Relaxed structures: Rh(111) on ZrO2(210) (polar orthorhombic hafnia structure)

The metal film is strained to fit the substrate, and the learned potential PET-MAD placed it. DFT then relaxed the substrate's upper half and the film's two nearest planes, with the rest of the film rigid.

The substrate's slab alone (64 O and 32 Zr atoms), relaxed in r2SCAN+rVV10:
96
Lattice="0 5.0843 0 -22.8257 0 0 0 0 28.5216" pbc="T T F"
O -12.553 0.905 5.537
O -1.14 0.905 5.537
O -18.388 1.186 5.5
O -6.975 1.186 5.5
Zr -16.84 0.148 6.143
Zr -5.427 0.148 6.143
O -15.247 1.357 6.307
O -3.834 1.357 6.307
Zr -22.603 2.089 6.309
Zr -11.19 2.089 6.309
O -20.995 0.937 6.485
O -9.582 0.937 6.485
O -15.121 3.948 6.546
O -3.708 3.948 6.546
O -20.943 3.463 6.622
O -9.53 3.463 6.622
Zr -19.296 2.297 6.917
Zr -7.883 2.297 6.917
O -17.606 3.498 6.891
O -6.193 3.498 6.891
Zr -13.618 0.109 7.046
Zr -2.205 0.109 7.046
O -12.331 3.475 7.254
O -0.918 3.475 7.254
O -17.158 0.954 7.963
O -11.688 0.999 8.043
O -5.745 0.954 7.963
O -0.275 0.999 8.043
Zr -15.754 2.63 7.973
Zr -4.341 2.63 7.973
Zr -21.24 4.919 8.22
Zr -9.827 4.919 8.22
O -19.659 1.211 8.626
O -8.247 1.211 8.626
O -14.245 1.285 8.72
O -2.832 1.285 8.72
O -19.556 3.771 8.846
O -8.144 3.771 8.846
O -14.178 3.809 9.026
O -2.765 3.809 9.026
Zr -12.496 2.549 9.271
Zr -1.084 2.549 9.271
O -22.022 3.28 9.332
O -10.61 3.28 9.332
Zr -18.053 0.007 9.559
Zr -6.64 0.007 9.559
O -16.92 3.253 9.575
O -5.507 3.253 9.575
O -21.51 0.754 10.287
O -10.098 0.754 10.287
Zr -20.319 2.48 10.34
Zr -8.906 2.48 10.34
Zr -14.397 0.078 10.595
Zr -2.984 0.078 10.595
O -16.315 0.753 10.562
O -4.902 0.753 10.562
O -12.746 1.314 10.899
O -1.333 1.314 10.899
O -18.791 1.206 11.067
O -7.379 1.206 11.067
O -12.689 3.873 11.183
O -1.276 3.873 11.183
O -18.69 3.732 11.284
O -7.277 3.732 11.284
Zr -17.088 2.395 11.679
Zr -5.676 2.395 11.679
O -15.237 3.588 11.843
O -3.824 3.588 11.843
O -21.192 3.515 11.924
O -9.779 3.515 11.924
Zr -22.594 0.106 11.955
Zr -11.181 0.106 11.955
O -14.615 0.995 12.627
O -3.202 0.995 12.627
Zr -13.322 2.693 12.857
Zr -1.909 2.693 12.857
O -20.745 0.975 12.969
O -9.332 0.975 12.969
Zr -19.041 4.842 12.971
Zr -7.628 4.842 12.971
O -17.407 0.941 13.276
O -5.994 0.941 13.276
O -11.82 1.435 13.368
O -0.407 1.435 13.368
O -17.341 3.501 13.414
O -5.928 3.501 13.414
O -11.677 3.927 13.601
O -0.264 3.927 13.601
Zr -15.742 4.671 13.564
Zr -4.329 4.671 13.564
Zr -21.502 2.708 13.743
Zr -10.09 2.708 13.743
O -14.373 3.502 14.357
O -2.96 3.502 14.357
O -19.962 3.749 14.394
O -8.55 3.749 14.394

The strained film alone (80 Rh atoms), relaxed in r2SCAN+rVV10:
80
Lattice="0 5.0843 0 -22.8257 0 0 0 0 28.5216" pbc="T T F"
Rh -20.882 0.589 16.599
Rh -16.317 0.589 16.599
Rh -11.752 0.589 16.599
Rh -7.187 0.589 16.599
Rh -2.622 0.589 16.599
Rh -18.6 1.861 16.599
Rh -14.034 1.861 16.599
Rh -9.469 1.861 16.599
Rh -4.904 1.861 16.599
Rh -0.339 1.861 16.599
Rh -20.882 3.132 16.599
Rh -16.317 3.132 16.599
Rh -11.752 3.132 16.599
Rh -7.187 3.132 16.599
Rh -2.622 3.132 16.599
Rh -18.6 4.403 16.599
Rh -14.034 4.403 16.599
Rh -9.469 4.403 16.599
Rh -4.904 4.403 16.599
Rh -0.339 4.403 16.599
Rh -19.386 0.586 18.811
Rh -14.82 0.586 18.811
Rh -10.255 0.586 18.811
Rh -5.69 0.586 18.811
Rh -1.125 0.586 18.811
Rh -21.668 1.857 18.811
Rh -17.103 1.857 18.811
Rh -12.538 1.857 18.811
Rh -7.973 1.857 18.811
Rh -3.408 1.857 18.811
Rh -19.386 3.128 18.811
Rh -14.82 3.128 18.811
Rh -10.255 3.128 18.811
Rh -5.69 3.128 18.811
Rh -1.125 3.128 18.811
Rh -21.668 4.399 18.811
Rh -17.103 4.399 18.811
Rh -12.538 4.399 18.811
Rh -7.973 4.399 18.811
Rh -3.408 4.399 18.811
Rh -22.453 0.587 21.014
Rh -17.888 0.587 21.014
Rh -13.323 0.587 21.014
Rh -8.758 0.587 21.014
Rh -4.193 0.587 21.014
Rh -20.171 1.858 21.014
Rh -15.605 1.858 21.014
Rh -11.04 1.858 21.014
Rh -6.475 1.858 21.014
Rh -1.91 1.858 21.014
Rh -22.453 3.129 21.014
Rh -17.888 3.129 21.014
Rh -13.323 3.129 21.014
Rh -8.758 3.129 21.014
Rh -4.193 3.129 21.014
Rh -20.171 4.4 21.014
Rh -15.605 4.4 21.014
Rh -11.04 4.4 21.014
Rh -6.475 4.4 21.014
Rh -1.91 4.4 21.014
Rh -20.931 0.587 23.201
Rh -16.366 0.587 23.201
Rh -11.801 0.587 23.201
Rh -7.236 0.587 23.201
Rh -2.671 0.587 23.201
Rh -18.649 1.858 23.201
Rh -14.084 1.858 23.201
Rh -9.519 1.858 23.201
Rh -4.953 1.858 23.201
Rh -0.388 1.858 23.201
Rh -20.931 3.129 23.201
Rh -16.366 3.129 23.201
Rh -11.801 3.129 23.201
Rh -7.236 3.129 23.201
Rh -2.671 3.129 23.201
Rh -18.649 4.4 23.201
Rh -14.084 4.4 23.201
Rh -9.519 4.4 23.201
Rh -4.953 4.4 23.201
Rh -0.388 4.4 23.201
